Relaxed structures from a DFT study of the reaction Ta-O + H2O → Ta-OH + H-O of one molecule with one Ta-O bond in amorphous Ta2O5

They can include metastable forms, forms that only their symmetry keeps from distorting, and reference structures, such as a clean host or a free molecule. Many lattices were held, and may come from another functional. Learned potentials proposed many of the starting structures, and made any amorphous part.

A cell of the film with the gas or its products, at a minimum along the reaction's path (2 H, 76 O and 30 Ta atoms), relaxed in r2SCAN+rVV10:
108
Lattice="10.9757 0.3254 0.1783 0.3258 10.6961 0.3065 0.1779 0.3026 11.4036" pbc="T T T"
Ta 8.636 6.389 0.313
O 10.594 2.344 0.388
O 1.085 4.487 0.426
O 1.775 10.598 0.35
O 7.219 2.163 0.58
Ta 4.259 6.04 0.75
O 10.362 6.934 1.159
O 6.647 10.224 1.312
O 3.355 4.597 1.403
O 2.27 7.121 1.418
O 7.599 7.625 1.439
Ta 0.458 0.575 1.565
O 9.327 0.777 1.627
H 10.782 9.089 1.629
O 4.704 1.592 1.676
O 1.62 2.086 1.747
O 7.949 5.12 1.744
Ta 6.044 8.584 1.887
O 4.107 9.033 1.974
O 0.444 9.218 2.027
Ta 1.762 3.857 2.23
O 5.153 6.548 2.453
Ta 2.462 8.616 2.749
O 10.988 4.8 2.992
O 2.153 10.418 3.12
O 6.801 1.108 3.419
O 3.36 3.143 3.373
O 6.093 3.633 3.446
Ta 8.669 1.018 3.456
Ta 5.08 2.031 3.479
O 8.704 2.988 3.52
Ta 7.79 4.59 3.478
O 10.733 1.299 3.593
O 0.72 7.496 3.734
O 2.067 5.164 3.812
H 10.966 8.469 3.794
O 6.118 8.656 3.83
O 3.339 7.736 4.167
O 9.106 9.811 4.238
O 9.192 5.864 4.283
Ta 11.173 6.037 4.479
Ta 4.923 6.652 4.512
O 1.252 2.699 4.635
O 6.805 5.941 4.69
O 5.037 10.943 4.928
Ta 2.767 3.781 5.196
Ta 0.279 1.121 5.333
O 4.361 2.485 5.327
O 4.105 5.217 5.346
O 9.128 1.084 5.409
Ta 6.092 9.371 5.672
O 2.073 0.599 5.932
O 0.914 4.99 5.961
O 10.249 7.152 6.043
O 5.253 7.682 6.034
O 7.896 8.306 6.026
O 8.456 4.324 6.142
O 11.215 10.147 6.118
Ta 8.339 6.325 6.163
Ta 9.365 9.835 6.166
Ta 3.844 0.916 6.436
O 7.351 10.645 6.447
O 10.624 2.561 6.864
O 2.869 3.103 7.045
O 4.857 9.869 7.125
O 6.91 6.243 7.437
O 2.275 6.498 7.519
O 8.193 2.088 7.596
O 5.356 1.661 7.668
Ta 9.285 3.668 7.797
O 9.357 5.816 7.844
Ta 11.269 6.414 7.801
Ta 6.995 0.768 8.046
O 10.887 8.232 8.227
O 9.106 10.198 8.155
O 3.164 0.954 8.369
O 11.138 4.483 8.523
O 4.674 4.627 8.456
Ta 3.461 2.873 8.918
O 7.604 4.12 8.913
Ta 3.402 6.042 8.895
O 4.973 7.194 8.95
O 0.689 10.583 8.877
O 6.691 9.637 9.003
Ta 6.467 5.519 9.124
O 3.269 9.266 9.505
O 2.487 4.413 9.564
Ta 10.281 9.473 9.582
O 9.744 2.859 9.659
O 0.712 6.097 9.675
O 1.759 2.211 9.782
Ta 5.142 9.067 9.832
O 7.202 1.232 9.925
Ta 2.181 10.805 9.888
O 4.702 2.595 10.328
Ta 0.38 3.85 10.29
O 7.531 6.507 10.317
O 9.312 8.194 10.505
O 0.893 8.65 10.607
O 3.098 6.72 10.671
O 5.079 10.7 10.838
O 9.755 10.839 10.908
O 9.777 5.116 11.014
O 5.402 5.367 10.95
Ta 9.004 1.858 11.145
Ta 5.784 1.437 11.43
Ta 1.151 6.963 11.381
O 5.431 8.109 11.495

A cell of the film after the reaction (2 H, 76 O and 30 Ta atoms), relaxed in r2SCAN+rVV10:
108
Lattice="10.9757 0.3254 0.1783 0.3258 10.6961 0.3065 0.1779 0.3026 11.4036" pbc="T T T"
O 10.576 2.338 0.372
O 1.062 4.528 0.406
O 1.786 10.628 0.353
O 7.199 2.143 0.559
Ta 4.388 5.973 0.737
O 10.341 6.989 1.116
O 6.643 10.217 1.324
O 3.347 4.648 1.447
O 7.614 7.636 1.382
O 2.098 7.145 1.525
Ta 0.467 0.575 1.575
O 9.327 0.785 1.637
O 4.694 1.583 1.661
O 8.008 5.115 1.695
O 1.542 2.16 1.756
Ta 6.047 8.565 1.877
O 4.102 8.975 1.918
H 10.693 9.032 1.982
O 0.476 9.243 2.082
Ta 1.745 3.927 2.227
O 5.22 6.522 2.455
Ta 2.459 8.643 2.762
O 10.996 4.96 2.956
O 2.218 10.476 3.084
O 6.803 1.156 3.426
O 3.328 3.135 3.368
O 6.086 3.66 3.382
Ta 7.792 4.612 3.436
Ta 8.674 1.032 3.48
Ta 5.078 2.044 3.453
O 8.704 3.014 3.548
O 10.734 1.301 3.603
O 6.129 8.65 3.811
O 2.055 5.165 3.865
O 0.857 7.636 4.006
O 3.41 7.763 4.147
O 8.993 9.824 4.224
O 9.192 5.87 4.314
Ta 11.167 6.146 4.48
Ta 4.932 6.629 4.511
O 1.222 2.691 4.675
O 6.817 5.925 4.679
H 0.617 8.321 4.691
O 5.028 10.94 4.909
Ta 2.771 3.763 5.184
Ta 0.274 1.111 5.345
O 4.352 2.471 5.31
O 4.123 5.183 5.332
O 9.158 1.035 5.426
Ta 6.075 9.361 5.649
O 2.049 0.556 5.935
O 0.744 5.004 5.944
O 10.187 7.294 6.044
O 5.262 7.662 6.027
O 7.846 8.284 6.016
O 11.22 10.037 5.956
Ta 9.353 9.742 6.118
O 8.444 4.319 6.175
Ta 8.326 6.32 6.168
Ta 3.834 0.893 6.422
O 7.345 10.621 6.427
O 10.619 2.548 6.895
O 2.854 3.077 7.037
O 4.83 9.844 7.095
O 6.878 6.222 7.427
O 2.309 6.379 7.382
O 5.358 1.623 7.635
O 8.19 2.079 7.609
Ta 0.306 6.123 7.615
Ta 9.283 3.675 7.804
O 9.37 5.849 7.829
Ta 7.003 0.742 8.015
O 9.114 10.171 8.105
O 10.968 8.282 8.192
O 3.161 0.909 8.368
O 4.567 4.629 8.535
O 11.135 4.532 8.579
O 0.695 10.602 8.831
Ta 3.433 2.839 8.912
O 7.574 4.127 8.882
Ta 3.224 6.04 8.961
O 4.882 7.124 8.986
O 6.672 9.6 8.972
Ta 6.4 5.498 9.1
O 1.069 6.269 9.55
O 3.266 9.212 9.48
Ta 10.305 9.496 9.54
O 2.453 4.336 9.647
O 1.724 2.155 9.749
O 9.704 2.868 9.676
Ta 5.14 9.011 9.814
O 7.181 1.188 9.914
Ta 2.173 10.745 9.888
O 4.674 2.53 10.308
Ta 0.408 3.779 10.319
O 7.496 6.513 10.267
O 9.368 8.147 10.4
O 0.92 8.737 10.609
O 3.154 6.72 10.811
O 5.072 10.635 10.838
O 9.872 5.221 10.913
O 9.735 10.818 10.886
O 5.513 5.221 11.028
Ta 8.98 1.83 11.14
Ta 5.77 1.392 11.411
Ta 1.161 7.036 11.406
O 5.471 8.053 11.477
Ta 8.811 6.706 11.641

A cell of the film with the gas or its products, at a minimum along the reaction's path (2 H, 76 O and 30 Ta atoms), relaxed in r2SCAN+rVV10:
108
Lattice="11.6248 -0.4066 0.183 -0.3969 11.5827 -0.0749 0.1841 -0.0758 10.8159" pbc="T T T"
Ta 8.959 5.055 0.145
O 0.201 11.313 0.179
O 4.245 -0.112 0.336
O 0.455 7.751 0.338
O 11.112 4.965 0.42
Ta 4.84 7.595 0.509
O 7.271 4.007 0.754
O 4.354 4.004 0.928
O 9.654 9.448 0.952
O 5.751 6.074 1.133
O 2.987 7.294 1.107
O 1.68 4.019 1.249
Ta 10.23 7.766 1.241
Ta 10.593 -0.164 1.277
O 11.349 1.651 1.361
O 3.213 1.916 1.5
O 9.476 3.77 1.621
O 2.175 9.918 1.635
Ta 11.457 3.447 1.754
O 9.01 6.434 2.015
Ta 3.457 -0.028 2.14
Ta 1.567 8.164 2.079
O 5.084 8.591 2.083
O 5.961 2.282 2.175
O 8.848 1.443 2.278
Ta 7.815 3.051 2.429
O 7.262 10.751 2.429
H 5.928 1.436 2.668
Ta 4.113 3.247 2.816
O 11.297 8.063 2.755
O 1.337 6.37 2.962
O 4.54 10.944 2.996
O 9.901 11.042 3.022
Ta 6.061 9.616 3.346
O 7.477 8.203 3.381
O 2.147 0.433 3.462
O 7.819 4.562 3.529
O 11.516 3.668 3.572
O 4.91 4.631 3.803
Ta 8.668 0.226 3.861
O 4.312 1.728 3.934
O 2.49 3.467 3.883
Ta 8.068 6.477 3.861
O 1.818 8.842 3.982
O 7.606 1.961 4.221
Ta 1.41 5.094 4.276
O 6.983 10.801 4.862
O 9.489 6.531 5.028
Ta 2.718 1.36 5.108
H 7.286 2.205 5.131
O 2.965 5.819 5.091
O 6.588 6.335 5.074
O 5.462 8.924 5.075
O 9.823 0.636 5.303
Ta 4.849 5.695 5.525
O 0.992 2.016 5.55
Ta 1.226 9.574 5.57
O 0.227 5.523 5.662
O 2.243 11.22 5.797
O 11.257 10.371 6.081
O 8.552 9.196 6.246
O 11.361 7.947 6.366
O 3.875 2.058 6.529
Ta 6.654 9.511 6.501
Ta 11.117 0.842 6.692
O 5.064 4.349 6.697
Ta 10.425 6.065 6.734
O 7.025 2.449 6.776
O 2.343 8.728 6.786
O 9.084 4.775 7.04
O 4.465 6.978 6.961
O 10.142 2.337 7.301
Ta 10.105 9.263 7.39
O 7.027 11.051 7.474
O 4.856 9.75 7.606
Ta 5.308 2.618 7.695
O 6.836 7.992 7.812
O 10.008 -0.372 7.852
O 9.498 7.362 7.854
O 0.769 0.954 7.985
Ta 8.493 3.131 7.952
Ta 3.663 8.227 8.044
O 11.521 5.702 8.408
O -0.027 9.947 8.518
O 5.256 0.948 8.601
O 6.727 3.715 8.852
O 2.71 10.562 8.857
O 8.285 1.569 9.047
O 2.327 7.28 9.059
O 8.842 9.363 9.102
Ta 8.473 -0.275 9.188
Ta 1.059 11.364 9.193
Ta 7.932 7.636 9.287
O 4.411 3.43 9.351
Ta 4.68 10.847 9.426
O 9.438 3.881 9.539
O 1.956 4.545 9.66
Ta 0.983 6.14 9.698
O 4.902 6.166 9.695
O 2.303 1.576 9.909
O 7.6 5.761 9.908
O 4.395 8.808 9.859
O 6.482 10.783 10.029
Ta 5.833 4.716 10.383
O 9.705 6.838 10.385
O 9.61 0.079 10.713
Ta 2.958 3.097 10.655
O 6.836 8.172 10.66

A cell of the film after the reaction (2 H, 76 O and 30 Ta atoms), relaxed in r2SCAN+rVV10:
108
Lattice="11.6248 -0.4066 0.183 -0.3969 11.5827 -0.0749 0.1841 -0.0758 10.8159" pbc="T T T"
Ta 8.959 5.053 0.145
O 0.21 11.305 0.177
O 4.237 -0.113 0.319
O 0.454 7.74 0.342
O 11.112 4.956 0.415
Ta 4.841 7.596 0.511
O 7.271 4.007 0.756
O 4.355 4.003 0.927
O 9.656 9.445 0.949
O 5.753 6.076 1.136
O 2.99 7.289 1.112
O 1.678 4.012 1.248
Ta 10.23 7.762 1.242
Ta 10.6 -0.172 1.27
O 11.346 1.647 1.351
O 3.224 1.914 1.506
O 9.474 3.777 1.629
O 2.175 9.911 1.63
Ta 11.454 3.441 1.752
O 9.007 6.436 2.018
Ta 3.457 -0.034 2.125
Ta 1.567 8.157 2.08
O 5.078 8.607 2.078
O 5.96 2.287 2.184
O 8.846 1.45 2.281
Ta 7.812 3.054 2.434
O 7.271 10.753 2.426
H 5.923 1.44 2.676
Ta 4.112 3.253 2.824
O 11.297 8.063 2.756
O 1.332 6.365 2.963
O 4.549 10.969 2.983
O 9.908 11.047 3.017
Ta 6.064 9.624 3.341
O 7.472 8.207 3.377
O 2.169 0.441 3.462
O 7.81 4.566 3.534
O 11.515 3.658 3.571
O 4.895 4.662 3.787
Ta 8.674 0.23 3.86
O 2.486 3.467 3.883
Ta 8.06 6.48 3.862
O 4.329 1.761 3.97
O 1.818 8.841 3.98
O 7.612 1.964 4.227
Ta 1.402 5.09 4.279
O 6.99 10.804 4.859
O 9.48 6.533 5.03
Ta 2.724 1.364 5.115
H 7.287 2.205 5.136
O 2.951 5.815 5.105
O 6.579 6.347 5.074
O 5.458 8.936 5.07
O 9.831 0.636 5.301
Ta 4.84 5.701 5.524
O 0.994 2.014 5.551
Ta 1.227 9.574 5.568
O 0.213 5.514 5.66
O 2.245 11.217 5.795
O 11.258 10.371 6.081
O 8.554 9.194 6.244
O 11.359 7.946 6.364
Ta 6.655 9.509 6.498
O 3.856 2.06 6.555
Ta 11.119 0.842 6.693
O 5.068 4.344 6.681
Ta 10.421 6.064 6.734
O 7.023 2.448 6.778
O 2.339 8.721 6.783
O 9.079 4.776 7.042
O 4.462 6.977 6.966
O 10.142 2.336 7.301
Ta 10.105 9.262 7.389
O 7.027 11.046 7.475
O 4.856 9.746 7.602
Ta 5.306 2.622 7.698
O 6.838 7.991 7.81
O 10.009 -0.372 7.852
O 9.498 7.361 7.857
O 0.773 0.953 7.986
Ta 8.491 3.129 7.951
Ta 3.658 8.228 8.046
O 11.521 5.698 8.406
O -0.025 9.947 8.516
O 5.263 0.947 8.598
O 2.714 10.55 8.845
O 6.726 3.717 8.853
O 8.283 1.566 9.046
O 2.325 7.278 9.062
O 8.843 9.362 9.102
Ta 8.475 -0.277 9.189
Ta 1.067 11.36 9.19
Ta 7.932 7.635 9.286
O 4.411 3.432 9.35
Ta 4.687 10.845 9.416
O 9.435 3.877 9.54
O 1.956 4.538 9.659
Ta 0.982 6.133 9.697
O 4.902 6.167 9.698
O 2.313 1.569 9.913
O 7.6 5.761 9.909
O 4.397 8.806 9.859
O 6.484 10.78 10.031
Ta 5.833 4.717 10.385
O 9.707 6.834 10.386
O 9.612 0.078 10.712
Ta 2.961 3.094 10.658
O 6.838 8.172 10.661

A cell of the film with the gas or its products, at a minimum along the reaction's path (2 H, 76 O and 30 Ta atoms), relaxed in r2SCAN+rVV10:
108
Lattice="11.6248 -0.4066 0.183 -0.3969 11.5827 -0.0749 0.1841 -0.0758 10.8159" pbc="T T T"
O 0.353 11.302 0.104
O 4.218 -0.106 0.345
O 0.558 7.72 0.299
O 11.082 4.983 0.403
Ta 4.894 7.671 0.405
O 7.249 4.085 0.556
O 4.305 4.091 0.805
O 9.799 9.353 0.937
O 5.748 6.104 1.006
O 3.068 7.328 0.992
Ta 10.723 -0.319 1.202
O 1.582 3.935 1.15
Ta 10.348 7.644 1.223
O 11.227 1.572 1.42
O 3.234 1.985 1.416
O 9.394 3.621 1.428
Ta 11.376 3.398 1.706
O 2.258 9.92 1.72
O 5.284 8.681 1.933
O 9.044 6.419 2.022
Ta 3.48 0.083 2.183
Ta 1.734 8.165 2.161
O 5.937 2.602 2.316
Ta 7.653 3.31 2.338
O 7.299 10.869 2.395
O -0.209 8.335 2.541
Ta 4.168 3.275 2.688
O 1.397 6.268 2.954
H 3.923 6.934 3.003
O 4.508 10.897 3.034
O 9.954 11.078 2.97
O 8.486 1.886 3.272
Ta 6.056 9.743 3.3
O 2.041 0.461 3.382
O 7.581 8.36 3.385
O 11.444 3.664 3.512
O 7.66 4.708 3.481
O 3.491 7.684 3.458
O 4.204 1.637 3.741
O 4.746 4.812 3.67
Ta 8.072 6.633 3.83
Ta 8.764 0.149 3.897
O 2.495 3.422 3.864
O 1.586 8.997 4.044
Ta 1.373 5.001 4.268
H 3.081 7.316 4.277
O 6.971 10.917 4.863
Ta 2.67 1.451 5.004
O 6.535 6.438 4.969
O 9.471 6.622 5.02
O 5.525 9.007 5.031
O 2.874 5.773 5.197
O 9.795 0.61 5.382
O 0.944 2.123 5.486
Ta 4.837 5.708 5.458
O 0.146 5.506 5.611
Ta 1.182 9.678 5.656
O 2.186 11.338 5.767
O 11.204 10.452 6.077
O 8.576 9.305 6.214
O 3.898 2.109 6.396
O 11.348 7.998 6.399
Ta 6.66 9.588 6.489
O 5.167 4.359 6.583
Ta 11.15 0.905 6.699
O 7.043 2.384 6.735
Ta 10.422 6.107 6.702
O 2.418 8.774 6.74
O 4.505 7.029 6.851
O 9.049 4.828 6.983
O 10.156 2.403 7.243
Ta 10.085 9.327 7.395
O 7.081 11.111 7.501
Ta 5.325 2.617 7.598
O 4.907 9.808 7.574
O 6.863 8.054 7.749
Ta 8.472 3.15 7.831
O 9.487 7.42 7.821
O 10.066 -0.288 7.934
O 0.84 1.031 7.927
Ta 3.721 8.253 7.983
O 11.518 5.774 8.375
O 0.066 10.004 8.423
O 5.24 0.995 8.581
O 6.727 3.748 8.745
O 2.779 10.602 8.763
O 2.362 7.294 8.964
O 8.352 1.645 9.064
O 8.883 9.419 9.096
Ta 1.152 11.41 9.105
Ta 8.502 -0.194 9.204
O 4.403 3.51 9.228
Ta 7.965 7.67 9.219
O 9.486 3.927 9.4
Ta 4.703 10.901 9.439
O 4.953 6.282 9.535
O 1.953 4.596 9.604
Ta 1.003 6.206 9.656
O 2.359 1.611 9.824
O 7.618 5.803 9.766
O 4.414 8.879 9.801
O 6.497 10.871 10.045
Ta 5.814 4.789 10.228
O 9.725 6.846 10.345
Ta 2.952 3.161 10.56
O 6.889 8.241 10.582
O 9.592 0.067 10.838
Ta 9.157 4.971 10.819

A cell of the film with the gas or its products, at a minimum along the reaction's path (2 H, 76 O and 30 Ta atoms), relaxed in r2SCAN+rVV10:
108
Lattice="11.6248 -0.4066 0.183 -0.3969 11.5827 -0.0749 0.1841 -0.0758 10.8159" pbc="T T T"
O 0.36 11.295 0.099
O 4.184 -0.125 0.295
O 0.513 7.695 0.349
O 11.064 4.975 0.377
O 7.238 4.088 0.544
Ta 4.916 7.663 0.456
O 4.286 4.088 0.809
O 9.752 9.356 0.935
O 5.757 6.081 1.018
O 1.549 3.926 1.089
O 3.081 7.36 1.095
Ta 10.729 -0.328 1.184
Ta 10.282 7.65 1.257
O 11.206 1.558 1.428
O 3.221 1.958 1.36
O 9.376 3.629 1.412
Ta 11.354 3.389 1.681
O 2.195 9.916 1.686
O 8.984 6.43 2.016
Ta 3.458 0.074 2.127
Ta 1.64 8.156 2.079
O 5.257 8.53 2.125
O 5.948 2.552 2.266
Ta 7.636 3.315 2.332
O 7.332 10.93 2.355
Ta 4.176 3.249 2.67
O 11.35 7.951 2.772
O 4.533 10.88 2.917
O 1.539 6.329 3.04
O 9.985 11.061 2.958
O 2.013 0.431 3.342
O 8.521 1.932 3.285
H 4.557 7.621 3.336
Ta 6.114 9.814 3.288
O 7.597 8.405 3.395
O 11.441 3.702 3.471
O 7.614 4.724 3.462
O 4.189 1.57 3.674
O 2.458 3.367 3.744
O 4.785 4.622 3.802
Ta 8.819 0.188 3.876
Ta 7.995 6.646 3.855
O 3.98 7.215 4.029
O 1.853 8.851 4.001
Ta 1.394 4.979 4.269
H 3.393 7.921 4.367
O 7.04 10.943 4.833
Ta 2.664 1.439 4.946
O 6.481 6.466 4.979
O 9.408 6.633 5.024
O 5.506 9.146 5.028
O 9.858 0.628 5.353
O 0.962 2.139 5.476
O 2.792 5.395 5.458
O 0.076 5.518 5.528
Ta 4.725 5.742 5.455
Ta 1.214 9.638 5.552
O 2.195 11.305 5.691
O 11.245 10.425 6.056
O 8.57 9.304 6.218
O 3.917 2.115 6.317
O 11.352 7.995 6.331
Ta 6.663 9.602 6.495
Ta 11.174 0.919 6.702
O 7.035 2.401 6.712
O 5.173 4.431 6.66
Ta 10.398 6.099 6.668
O 2.357 8.813 6.747
O 4.409 7.077 6.887
O 9.035 4.818 6.966
O 10.171 2.401 7.255
Ta 10.109 9.32 7.365
Ta 5.309 2.672 7.54
O 7.069 11.133 7.481
O 4.904 9.812 7.594
Ta 8.459 3.152 7.823
O 9.496 7.427 7.821
O 6.852 8.069 7.765
O 10.07 -0.293 7.897
O 0.877 0.978 7.894
Ta 3.66 8.299 8.04
O 11.512 5.746 8.331
O 0.025 9.988 8.463
O 5.2 1.019 8.557
O 6.734 3.734 8.756
O 2.773 10.504 8.76
O 8.365 1.642 9.047
O 2.302 7.339 9.02
O 8.876 9.429 9.083
Ta 1.164 11.367 9.096
Ta 8.517 -0.193 9.187
O 4.398 3.511 9.228
Ta 7.962 7.693 9.225
O 9.472 3.941 9.386
Ta 4.721 10.931 9.392
O 1.943 4.597 9.561
Ta 0.963 6.172 9.633
O 4.915 6.286 9.596
O 2.349 1.59 9.788
O 7.601 5.819 9.753
O 4.44 8.863 9.837
O 6.504 10.885 10.029
Ta 5.801 4.78 10.227
O 9.724 6.855 10.35
Ta 2.946 3.136 10.539
O 6.896 8.24 10.635
O 9.61 0.069 10.806
Ta 9.134 4.978 10.807

A cell of the film with the gas or its products, at a minimum along the reaction's path (2 H, 76 O and 30 Ta atoms), relaxed in r2SCAN+rVV10:
108
Lattice="11.6248 -0.4066 0.183 -0.3969 11.5827 -0.0749 0.1841 -0.0758 10.8159" pbc="T T T"
O 0.4 11.27 0.112
O 3.744 11.405 0.235
O 7.181 4.147 0.515
O 11.061 5.127 0.462
Ta 5.003 7.81 0.48
O 4.267 4.099 0.71
O 5.7 6.14 0.954
Ta 10.774 -0.346 1.246
O 1.622 4.007 1.162
O 3.094 7.153 1.238
Ta 10.606 7.522 1.168
O 10.065 9.276 1.187
O 11.264 1.587 1.282
O 3.177 1.935 1.374
O 9.367 3.622 1.364
H 3.104 6.193 1.406
Ta 11.383 3.413 1.639
O 9.141 6.4 2.018
O 5.197 8.674 2.1
O 2.584 9.715 2.055
Ta 3.576 0.031 2.165
O 5.896 2.582 2.226
Ta 7.61 3.3 2.265
O 0.289 7.973 2.346
O 7.489 10.896 2.372
Ta 4.095 3.184 2.611
Ta 2.14 8.08 2.899
O 4.781 11.068 2.857
O 10.481 -0.328 3.108
O 1.706 6.082 3.221
O 8.47 1.951 3.283
O 7.593 8.398 3.279
Ta 6.202 9.83 3.279
O 2.122 0.334 3.412
O 11.421 3.598 3.438
O 7.595 4.707 3.384
O 4.553 4.766 3.55
O 4.22 1.577 3.713
Ta 7.994 6.638 3.715
O 2.424 3.207 3.8
Ta 8.838 0.244 3.914
O 3.682 7.439 4.122
Ta 1.356 4.774 4.421
H 4.204 8.194 4.512
O 1.579 9.011 4.461
O 6.387 6.475 4.726
O 7.041 10.945 4.839
Ta 2.655 1.419 4.961
O 9.325 6.684 4.976
O 5.464 9.177 5.006
Ta 4.649 5.751 5.254
O 9.753 0.703 5.452
O 0.946 2.155 5.532
O -0.055 5.481 5.501
O 2.752 5.226 5.584
O 2.116 11.367 5.91
Ta 1.189 9.712 6.139
O 11.15 10.512 6.133
O 8.507 9.321 6.223
O 3.916 2.095 6.325
O 5.231 4.398 6.398
O 11.235 8.016 6.41
Ta 6.594 9.643 6.529
Ta 10.307 6.145 6.598
Ta 11.143 0.945 6.747
O 4.582 7.018 6.747
O 7.054 2.417 6.767
O 8.937 4.864 6.963
O 2.476 8.724 7.089
O 10.134 2.451 7.287
Ta 9.987 9.366 7.391
Ta 5.293 2.761 7.493
O 7.029 11.149 7.523
O 4.889 9.743 7.689
O 9.402 7.44 7.837
O 6.821 8.114 7.796
Ta 8.464 3.203 7.862
O 9.996 -0.267 7.959
O 0.699 1.148 8.067
O 11.412 5.74 8.219
Ta 3.877 7.971 8.154
O 0.226 10.037 8.196
O 5.222 1.123 8.599
O 2.779 10.822 8.689
O 6.677 3.788 8.757
O 2.46 6.893 8.874
O 4.297 3.686 9.105
O 8.892 9.447 9.137
Ta 1.539 -0.094 9.202
O 8.355 1.694 9.15
Ta 7.969 7.701 9.238
Ta 8.472 -0.139 9.268
Ta 4.654 11 9.333
O 9.465 4.045 9.411
O 1.661 4.36 9.541
Ta 0.881 6.124 9.485
O 4.94 6.438 9.478
O 7.532 5.859 9.734
O 2.427 1.603 9.783
O 4.292 8.87 9.924
O 6.445 10.918 10.039
Ta 5.745 4.854 10.16
O 9.562 6.928 10.41
Ta 2.895 3.208 10.473
O 0.52 7.759 10.47
O 6.903 8.321 10.668
O 9.604 -0.055 10.883
Ta 9.072 5.053 10.852

A cell of the film after the reaction (2 H, 76 O and 30 Ta atoms), relaxed in r2SCAN+rVV10:
108
Lattice="11.6248 -0.4066 0.183 -0.3969 11.5827 -0.0749 0.1841 -0.0758 10.8159" pbc="T T T"
O 0.441 11.27 0.122
O 3.751 11.37 0.149
Ta 4.998 7.825 0.449
O 7.181 4.16 0.532
O 11.056 5.111 0.461
O 4.298 4.086 0.723
O 5.707 6.171 0.964
Ta 10.79 -0.361 1.23
O 1.607 3.959 1.175
Ta 10.604 7.501 1.155
O 10.088 9.26 1.156
O 11.252 1.565 1.311
O 9.362 3.606 1.349
O 3.119 7.113 1.268
O 3.265 1.888 1.452
H 3.224 6.165 1.472
Ta 11.367 3.398 1.646
O 2.458 9.618 1.927
O 9.11 6.415 2.001
O 5.146 8.769 2.041
Ta 3.087 11.443 1.964
O 5.943 2.529 2.224
Ta 7.621 3.307 2.28
O 0.227 7.911 2.395
O 7.387 10.971 2.369
Ta 4.152 3.112 2.711
Ta 2.088 7.998 2.897
O 4.637 11.122 2.89
O 10.029 11.196 3.004
O 1.695 6.04 3.218
O 8.511 1.98 3.311
O 7.526 8.435 3.266
Ta 6.142 9.868 3.268
O 2.289 0.394 3.445
O 11.387 3.603 3.44
O 7.589 4.73 3.386
O 4.525 4.806 3.501
Ta 7.972 6.668 3.698
O 2.391 3.183 3.779
Ta 8.823 0.251 3.911
O 4.403 1.842 4.083
O 3.658 7.431 4.121
Ta 1.344 4.728 4.432
O 1.602 9.039 4.418
H 4.147 8.196 4.528
O 6.371 6.494 4.71
O 7.021 10.96 4.837
Ta 2.715 1.476 5.039
O 9.301 6.701 4.965
O 5.436 9.199 4.997
Ta 4.641 5.737 5.219
O 9.783 0.686 5.427
O -0.065 5.472 5.495
O 0.958 2.197 5.554
O 2.742 5.21 5.575
O 2.134 11.374 5.906
Ta 1.206 9.724 6.109
O 11.17 10.522 6.129
O 8.523 9.334 6.205
O 5.231 4.364 6.336
O 11.249 8.024 6.391
Ta 6.61 9.634 6.504
O 3.762 2.149 6.557
Ta 10.303 6.146 6.584
Ta 11.155 0.957 6.742
O 4.584 6.984 6.737
O 7.042 2.43 6.775
O 8.936 4.87 6.957
O 2.483 8.725 7.059
O 10.124 2.45 7.266
Ta 10.007 9.373 7.382
Ta 5.273 2.802 7.535
O 7.017 11.129 7.524
O 4.893 9.717 7.658
Ta 8.451 3.201 7.849
O 9.418 7.449 7.824
O 6.839 8.103 7.771
O 10 -0.261 7.945
O 0.709 1.161 8.073
Ta 3.869 7.949 8.129
O 11.404 5.729 8.213
O 0.234 10.049 8.2
O 5.275 1.133 8.594
O 2.801 10.872 8.627
O 6.68 3.807 8.768
O 2.445 6.886 8.837
O 8.355 1.688 9.137
O 4.304 3.706 9.119
O 8.9 9.446 9.123
Ta 1.564 -0.08 9.193
Ta 7.978 7.698 9.222
Ta 8.481 -0.143 9.262
Ta 4.697 10.994 9.254
O 9.458 4.037 9.403
Ta 0.883 6.106 9.477
O 4.934 6.437 9.49
O 1.702 4.372 9.566
O 7.536 5.868 9.742
O 2.434 1.604 9.849
O 4.277 8.857 9.888
O 6.46 10.91 10.036
Ta 5.747 4.856 10.19
O 9.583 6.918 10.388
Ta 2.92 3.211 10.527
O 0.557 7.729 10.498
O 6.902 8.326 10.645
Ta 9.073 5.047 10.842
O 9.623 -0.069 10.868
